Relaxed crystal structures

Sc5GeTe4 (I4/m), relaxed in PBEsol:
{"group": "I4/m", "cell": {"a": 9.092, "c": 5.722}, "sites": [["Sc", "2a", 0, 0, 0], ["Sc", "8h", 0.2273, 0.4024, 0], ["Ge", "2b", 0, 0, 0.5], ["Te", "8h", 0.0912, 0.6934, 0]]}

Zr4GeTe5 (C2/m), relaxed in r2SCAN+rVV10:
{"group": "C2/m", "cell": {"a": 20.091, "b": 3.949, "c": 6.973, "beta": 95.9}, "sites": [["Ge", "2a", 0, 0, 0], ["Te", "2d", 0, 0.5, 0.5], ["Zr", "4i", 0.0834, 0, 0.7187], ["Zr", "4i", 0.5794, 0, 0.1747], ["Te", "4i", 0.166, 0, 0.3889], ["Te", "4i", 0.6741, 0, 0.8893]]}
